Relaxed structures from a DFT study of MoO2(acac)2 adsorbed on Mo(321)

They can include metastable forms and reference structures, such as a clean host or a free molecule. Learned potentials proposed many of the starting structures, and made any amorphous part.

A slab (C10H14Mo100O6), relaxed in rev-vdW-DF2 with the first 45 atoms held:
130
Lattice="13.6343 0 0 -5.9991 12.2436 0 0 0 27.5" pbc="T T F"
Mo 0 0 6
Mo 2.363 1.36 6
Mo 4.727 2.721 6
Mo 7.09 4.081 6
Mo 9.453 5.442 6
Mo -1.818 6.802 6
Mo 0.545 8.162 6
Mo 2.909 9.523 6
Mo 5.272 10.883 6
Mo 9.271 0.291 6.841
Mo 11.635 1.652 6.841
Mo 0.364 3.012 6.841
Mo 2.727 4.373 6.841
Mo 5.09 5.733 6.841
Mo 7.453 7.093 6.841
Mo -3.818 8.454 6.841
Mo -1.454 9.814 6.841
Mo 0.909 11.175 6.841
Mo 4.908 0.583 7.683
Mo 7.272 1.943 7.683
Mo 9.635 3.304 7.683
Mo -1.636 4.664 7.683
Mo 0.727 6.025 7.683
Mo 3.09 7.385 7.683
Mo 5.454 8.745 7.683
Mo 7.817 10.106 7.683
Mo -3.454 11.466 7.683
Mo 0.545 0.875 8.525
Mo 2.909 2.235 8.525
Mo 5.272 3.595 8.525
Mo 7.635 4.956 8.525
Mo 9.998 6.316 8.525
Mo -1.272 7.677 8.525
Mo 1.091 9.037 8.525
Mo 3.454 10.397 8.525
Mo 5.817 11.758 8.525
Mo 9.817 1.166 9.366
Mo 12.18 2.526 9.366
Mo 0.909 3.887 9.366
Mo 3.272 5.247 9.366
Mo 5.636 6.608 9.366
Mo 7.999 7.968 9.366
Mo -3.272 9.328 9.366
Mo -0.909 10.689 9.366
Mo 1.454 12.049 9.366
Mo 3.098 0.107 10.215
Mo 5.458 1.466 10.215
Mo 7.829 2.83 10.212
Mo 10.183 4.198 10.212
Mo -1.084 5.559 10.212
Mo 1.281 6.927 10.221
Mo 3.638 8.292 10.22
Mo 6.005 9.642 10.212
Mo -5.274 10.991 10.227
Mo 12.401 0.424 11.09
Mo 1.122 1.783 11.074
Mo 3.488 3.138 11.064
Mo 5.849 4.487 11.061
Mo 8.213 5.854 11.068
Mo -3.058 7.224 11.068
Mo -0.692 8.594 11.062
Mo 1.674 9.951 11.079
Mo 4.051 11.306 11.097
Mo 6.176 7.488 11.835
Mo 8.019 0.71 11.901
Mo 10.398 2.058 11.923
Mo -0.885 3.457 11.881
Mo 1.484 4.798 11.906
Mo 3.831 6.149 11.898
Mo 8.512 8.831 11.882
Mo -2.721 10.213 11.899
Mo -0.359 11.591 11.921
Mo -4.629 11.854 12.738
Mo 3.663 0.991 12.802
Mo 6.015 2.348 12.769
Mo 8.378 3.704 12.76
Mo 10.745 5.056 12.766
Mo -0.548 6.445 12.765
Mo 1.819 7.792 12.774
Mo 4.23 9.125 12.766
Mo 6.589 10.476 12.845
Mo 12.947 1.253 13.531
Mo 1.608 2.618 13.47
Mo 3.986 3.955 13.472
Mo 6.339 5.349 13.456
Mo 8.7 6.701 13.461
Mo -2.526 8.053 13.459
Mo -0.229 9.422 13.475
Mo 2.176 10.772 13.477
Mo 4.467 12.154 13.577
Mo 6.188 0.182 14.232
Mo 8.527 1.545 14.236
Mo 10.922 2.92 14.22
Mo -0.375 4.244 14.209
Mo 1.99 5.608 14.219
Mo 4.352 6.94 14.219
Mo -4.494 9.683 14.302
Mo 6.668 8.246 14.42
Mo -2.206 11.128 14.375
O 6.325 11.791 14.487
Mo 7.131 10.563 15.968
H 1.631 2.49 16.109
O 6.581 8.694 16.234
O 0.557 0.105 16.251
H 2.687 9.698 16.301
O -4.6 9.75 16.325
C -3.308 10.284 16.339
O 5.074 10.907 16.324
C 1.78 0.396 16.541
C -3.151 11.711 16.535
H -2.463 8.327 16.698
H 2.553 11.394 16.779
C 2.03 1.824 16.906
H -1.299 9.664 16.869
H 3.096 2.044 17.046
C -2.342 9.361 17.049
H -2.229 12.049 17.015
C 2.913 10.409 17.12
C 4.397 10.45 17.324
H 1.466 2.08 17.818
H 2.37 10.104 18.023
H -2.532 9.395 18.138
O 7.237 10.537 18.065
C 4.954 10.041 18.54
C 6.31 10.182 18.875
H 4.273 9.701 19.317
H 7.478 9.095 20.286
C 6.769 9.938 20.285
H 7.315 10.819 20.651
H 5.937 9.714 20.963

A slab (C10H14Mo100O6), relaxed in rev-vdW-DF2 with the first 45 atoms held:
130
Lattice="13.6343 0 0 -5.9991 12.2436 0 0 0 27.5" pbc="T T F"
Mo 0 0 6
Mo 2.363 1.36 6
Mo 4.727 2.721 6
Mo 7.09 4.081 6
Mo 9.453 5.442 6
Mo -1.818 6.802 6
Mo 0.545 8.162 6
Mo 2.909 9.523 6
Mo 5.272 10.883 6
Mo 9.271 0.291 6.841
Mo 11.635 1.652 6.841
Mo 0.364 3.012 6.841
Mo 2.727 4.373 6.841
Mo 5.09 5.733 6.841
Mo 7.453 7.093 6.841
Mo -3.818 8.454 6.841
Mo -1.454 9.814 6.841
Mo 0.909 11.175 6.841
Mo 4.908 0.583 7.683
Mo 7.272 1.943 7.683
Mo 9.635 3.304 7.683
Mo -1.636 4.664 7.683
Mo 0.727 6.025 7.683
Mo 3.09 7.385 7.683
Mo 5.454 8.745 7.683
Mo 7.817 10.106 7.683
Mo -3.454 11.466 7.683
Mo 0.545 0.875 8.525
Mo 2.909 2.235 8.525
Mo 5.272 3.595 8.525
Mo 7.635 4.956 8.525
Mo 9.998 6.316 8.525
Mo -1.272 7.677 8.525
Mo 1.091 9.037 8.525
Mo 3.454 10.397 8.525
Mo 5.817 11.758 8.525
Mo 9.817 1.166 9.366
Mo 12.18 2.526 9.366
Mo 0.909 3.887 9.366
Mo 3.272 5.247 9.366
Mo 5.636 6.608 9.366
Mo 7.999 7.968 9.366
Mo -3.272 9.328 9.366
Mo -0.909 10.689 9.366
Mo 1.454 12.049 9.366
Mo 3.103 0.114 10.208
Mo 5.455 1.47 10.205
Mo 7.836 2.83 10.211
Mo 10.201 4.192 10.224
Mo -1.083 5.56 10.227
Mo 1.272 6.924 10.227
Mo 3.626 8.286 10.223
Mo 5.988 9.64 10.207
Mo -5.267 10.983 10.188
Mo 1.116 1.784 11.03
Mo 12.4 0.411 11.054
Mo 3.486 3.154 11.072
Mo 5.857 4.516 11.051
Mo 8.225 5.843 11.062
Mo -3.057 7.213 11.075
Mo -0.694 8.583 11.094
Mo 1.645 9.954 11.088
Mo 4.031 11.308 11.077
Mo 8.522 8.839 11.829
Mo 8.021 0.71 11.903
Mo 10.418 2.043 11.925
Mo -0.877 3.401 11.909
Mo 1.453 4.84 11.903
Mo 3.834 6.165 11.917
Mo 6.2 7.503 11.893
Mo -2.738 10.213 11.906
Mo -0.369 11.581 11.949
Mo 6.069 2.383 12.733
Mo 6.557 10.491 12.74
Mo -4.736 11.865 12.687
Mo 3.648 1.026 12.791
Mo 8.434 3.707 12.78
Mo 10.794 5.032 12.802
Mo -0.525 6.415 12.805
Mo 1.787 7.831 12.816
Mo 4.172 9.146 12.771
Mo 1.674 2.693 13.489
Mo 4.066 4.017 13.465
Mo 6.362 5.318 13.467
Mo 8.689 6.69 13.484
Mo -2.625 8.037 13.452
Mo 2.139 10.814 13.499
Mo 4.529 12.124 13.458
Mo 13.005 1.217 13.609
Mo -0.169 9.461 13.607
Mo 6.133 0.343 14.238
Mo 8.517 1.512 14.236
Mo 4.367 7.021 14.216
Mo 6.747 8.321 14.227
Mo 10.951 2.826 14.291
Mo -0.317 4.197 14.348
Mo 2.031 5.662 14.252
Mo -4.683 9.65 14.314
Mo -2.371 10.973 14.309
O 4.121 0.665 14.863
Mo 2.044 0.613 15.221
O 2.309 2.677 15.506
O -0.067 0.974 15.704
O -0.997 10.226 15.704
O -4.022 10.83 15.682
C 1.43 3.673 15.981
H 10.794 1.651 16.111
C -0.659 2.172 16.063
H 2.942 5.302 16.194
C 0.101 3.341 16.413
C 11.655 1.985 16.774
C 2.182 4.703 16.786
H 1.238 9.69 16.928
C -0.813 10.281 16.996
H 0.1 8.352 17.098
O 2.82 0.46 17.214
H -0.348 4.007 17.157
H 11.354 2.889 17.32
H 1.503 5.402 17.291
C 0.308 9.382 17.437
H 11.73 1.136 17.475
H 2.82 4.196 17.53
C -1.503 11.039 17.96
C -2.517 12.043 18.076
H 0.464 9.393 18.521
H -1.119 10.79 18.949
C 3.132 0.201 19.5
H 3.238 1.291 19.6
H -3.927 12.207 19.675
H -2.258 11.947 20.263

A slab (C10H14Mo100O6), relaxed in rev-vdW-DF2 with the first 45 atoms held:
130
Lattice="13.6343 0 0 -5.9991 12.2436 0 0 0 27.5" pbc="T T F"
Mo 0 0 6
Mo 2.363 1.36 6
Mo 4.727 2.721 6
Mo 7.09 4.081 6
Mo 9.453 5.442 6
Mo -1.818 6.802 6
Mo 0.545 8.162 6
Mo 2.909 9.523 6
Mo 5.272 10.883 6
Mo 9.271 0.291 6.841
Mo 11.635 1.652 6.841
Mo 0.364 3.012 6.841
Mo 2.727 4.373 6.841
Mo 5.09 5.733 6.841
Mo 7.453 7.093 6.841
Mo -3.818 8.454 6.841
Mo -1.454 9.814 6.841
Mo 0.909 11.175 6.841
Mo 4.908 0.583 7.683
Mo 7.272 1.943 7.683
Mo 9.635 3.304 7.683
Mo -1.636 4.664 7.683
Mo 0.727 6.025 7.683
Mo 3.09 7.385 7.683
Mo 5.454 8.745 7.683
Mo 7.817 10.106 7.683
Mo -3.454 11.466 7.683
Mo 0.545 0.875 8.525
Mo 2.909 2.235 8.525
Mo 5.272 3.595 8.525
Mo 7.635 4.956 8.525
Mo 9.998 6.316 8.525
Mo -1.272 7.677 8.525
Mo 1.091 9.037 8.525
Mo 3.454 10.397 8.525
Mo 5.817 11.758 8.525
Mo 9.817 1.166 9.366
Mo 12.18 2.526 9.366
Mo 0.909 3.887 9.366
Mo 3.272 5.247 9.366
Mo 5.636 6.608 9.366
Mo 7.999 7.968 9.366
Mo -3.272 9.328 9.366
Mo -0.909 10.689 9.366
Mo 1.454 12.049 9.366
Mo 3.104 0.109 10.222
Mo 5.458 1.468 10.224
Mo 7.825 2.83 10.215
Mo 10.174 4.193 10.212
Mo -1.075 5.562 10.195
Mo 1.287 6.921 10.21
Mo 3.645 8.282 10.207
Mo 6.009 9.642 10.208
Mo -5.263 10.992 10.228
Mo 3.474 3.13 11.044
Mo 8.18 5.849 11.043
Mo 12.392 0.42 11.078
Mo 1.125 1.768 11.069
Mo 5.835 4.483 11.072
Mo -3.07 7.24 11.067
Mo -0.697 8.587 11.068
Mo 1.662 9.944 11.067
Mo 4.034 11.295 11.085
Mo 8.015 0.698 11.883
Mo 10.372 2.062 11.912
Mo -0.861 3.424 11.877
Mo 1.481 4.79 11.905
Mo 3.838 6.156 11.903
Mo 6.19 7.489 11.886
Mo 8.54 8.874 11.919
Mo -2.717 10.228 11.933
Mo -0.345 11.582 11.902
Mo 6.011 2.33 12.73
Mo 10.8 5.118 12.673
Mo 3.631 0.968 12.765
Mo 8.359 3.733 12.83
Mo -0.515 6.456 12.765
Mo 1.856 7.807 12.772
Mo 4.223 9.191 12.762
Mo 6.578 10.525 12.794
Mo -4.741 11.897 12.777
Mo 12.901 1.278 13.5
Mo 1.628 2.617 13.478
Mo 3.944 3.913 13.535
Mo 8.711 6.674 13.525
Mo -2.502 8.055 13.51
Mo -0.195 9.421 13.489
Mo 2.149 10.779 13.506
Mo 4.499 12.164 13.52
Mo 6.32 5.31 13.57
Mo 10.989 3.013 14.175
Mo -0.381 4.251 14.239
Mo 1.885 5.614 14.223
Mo -2.192 11.032 14.22
Mo 6.214 0.21 14.275
Mo 4.348 6.98 14.26
Mo 6.649 8.328 14.326
Mo -4.541 9.54 14.305
Mo 8.527 1.433 14.391
O 9.032 3.383 14.749
O 4.726 5.111 14.961
O 9.518 6.612 15.476
Mo 8.103 5.046 15.58
H 5.061 1.397 15.713
O 6.746 3.508 16.048
C 9.458 7.945 15.971
C 8.106 8.493 16.168
C 6.978 2.271 16.361
C 6.884 7.633 16.439
C 5.762 1.415 16.604
O 7.11 6.296 16.641
H -2.125 7.904 16.666
C 8.268 1.787 16.789
H 8.086 9.395 16.803
H 6.016 0.399 16.947
C -3.128 8.162 17.039
H 8.311 0.76 17.158
O 9.206 3.956 17.188
H 5.649 9.251 17.19
C 9.256 2.689 17.308
H 5.121 1.885 17.371
H -3.115 9.214 17.363
H 5 7.616 17.491
C 5.921 8.217 17.454
H 11.351 2.587 17.749
H -3.348 7.525 17.916
H 10.484 1.038 18.003
C 10.413 2.128 18.094
H 6.372 8.22 18.464
H 10.29 2.398 19.155

A slab (C10H14Mo100O6), relaxed in rev-vdW-DF2 with the first 45 atoms held:
130
Lattice="13.6343 0 0 -5.9991 12.2436 0 0 0 27.5" pbc="T T F"
Mo 0 0 6
Mo 2.363 1.36 6
Mo 4.727 2.721 6
Mo 7.09 4.081 6
Mo 9.453 5.442 6
Mo -1.818 6.802 6
Mo 0.545 8.162 6
Mo 2.909 9.523 6
Mo 5.272 10.883 6
Mo 9.271 0.291 6.841
Mo 11.635 1.652 6.841
Mo 0.364 3.012 6.841
Mo 2.727 4.373 6.841
Mo 5.09 5.733 6.841
Mo 7.453 7.093 6.841
Mo -3.818 8.454 6.841
Mo -1.454 9.814 6.841
Mo 0.909 11.175 6.841
Mo 4.908 0.583 7.683
Mo 7.272 1.943 7.683
Mo 9.635 3.304 7.683
Mo -1.636 4.664 7.683
Mo 0.727 6.025 7.683
Mo 3.09 7.385 7.683
Mo 5.454 8.745 7.683
Mo 7.817 10.106 7.683
Mo -3.454 11.466 7.683
Mo 0.545 0.875 8.525
Mo 2.909 2.235 8.525
Mo 5.272 3.595 8.525
Mo 7.635 4.956 8.525
Mo 9.998 6.316 8.525
Mo -1.272 7.677 8.525
Mo 1.091 9.037 8.525
Mo 3.454 10.397 8.525
Mo 5.817 11.758 8.525
Mo 9.817 1.166 9.366
Mo 12.18 2.526 9.366
Mo 0.909 3.887 9.366
Mo 3.272 5.247 9.366
Mo 5.636 6.608 9.366
Mo 7.999 7.968 9.366
Mo -3.272 9.328 9.366
Mo -0.909 10.689 9.366
Mo 1.454 12.049 9.366
Mo 3.1 0.113 10.225
Mo 5.458 1.472 10.227
Mo 7.821 2.836 10.225
Mo 10.179 4.19 10.211
Mo -1.085 5.55 10.211
Mo 1.273 6.908 10.215
Mo 3.638 8.28 10.205
Mo 6.005 9.634 10.204
Mo -5.261 11.005 10.207
Mo 12.407 0.412 11.067
Mo 1.136 1.788 11.087
Mo 3.492 3.134 11.079
Mo 5.844 4.496 11.064
Mo 8.209 5.863 11.081
Mo -3.059 7.227 11.053
Mo -0.724 8.591 11.078
Mo 1.646 9.946 11.069
Mo 4.034 11.303 11.054
Mo 8.025 0.712 11.908
Mo 10.389 2.042 11.893
Mo -0.899 3.422 11.885
Mo 1.459 4.776 11.935
Mo 3.846 6.143 11.889
Mo 6.185 7.514 11.888
Mo 8.561 8.872 11.889
Mo -2.72 10.258 11.883
Mo -0.358 11.605 11.927
Mo -0.516 6.429 12.744
Mo 1.872 7.802 12.73
Mo 6.57 10.518 12.74
Mo 3.672 0.983 12.82
Mo 6.012 2.334 12.808
Mo 8.371 3.691 12.772
Mo 10.735 4.959 12.75
Mo 4.205 9.146 12.769
Mo -4.678 11.872 12.795
Mo 2.205 10.781 13.438
Mo 12.899 1.278 13.491
Mo 1.607 2.635 13.519
Mo 3.984 3.979 13.491
Mo 6.311 5.302 13.485
Mo 8.585 6.715 13.461
Mo 4.552 12.115 13.471
Mo -2.613 8.162 13.589
Mo -0.17 9.398 13.592
O -2.1 6.273 14.125
Mo 8.56 1.522 14.224
Mo 10.949 2.821 14.239
Mo 4.363 6.956 14.242
Mo 6.688 8.324 14.209
Mo 6.246 0.169 14.265
Mo 2.032 5.721 14.292
Mo -4.567 9.759 14.276
Mo -2.134 11.017 14.349
Mo -0.312 4.249 14.405
Mo -0.817 6.913 15.562
O 0.038 8.927 15.598
O 0.723 5.424 15.727
O -2.653 7.991 15.789
C -2.951 9.313 16.114
C -0.526 10.096 16.086
H 1.284 11.349 16.106
H 8.43 9.243 16.205
O -1.729 5.159 16.277
C -1.893 10.219 16.472
C -4.266 9.447 16.838
C 0.482 10.967 16.79
H 11.61 2.598 16.92
H -2.13 11.025 17.173
H -4.383 10.444 17.284
H 0.003 11.817 17.297
H 10.172 3.517 17.434
C -1.636 4.636 17.474
O -0.217 7.242 17.491
H 1.029 10.364 17.535
C 11.242 3.352 17.645
H 9.27 8.663 17.608
C -0.951 5.221 18.537
C -0.301 6.465 18.517
H 11.348 2.936 18.654
H -0.96 4.683 19.483
H 1.428 7.139 19.572
C 0.351 7.003 19.759
H -0.062 7.994 19.997
H 0.218 6.338 20.62
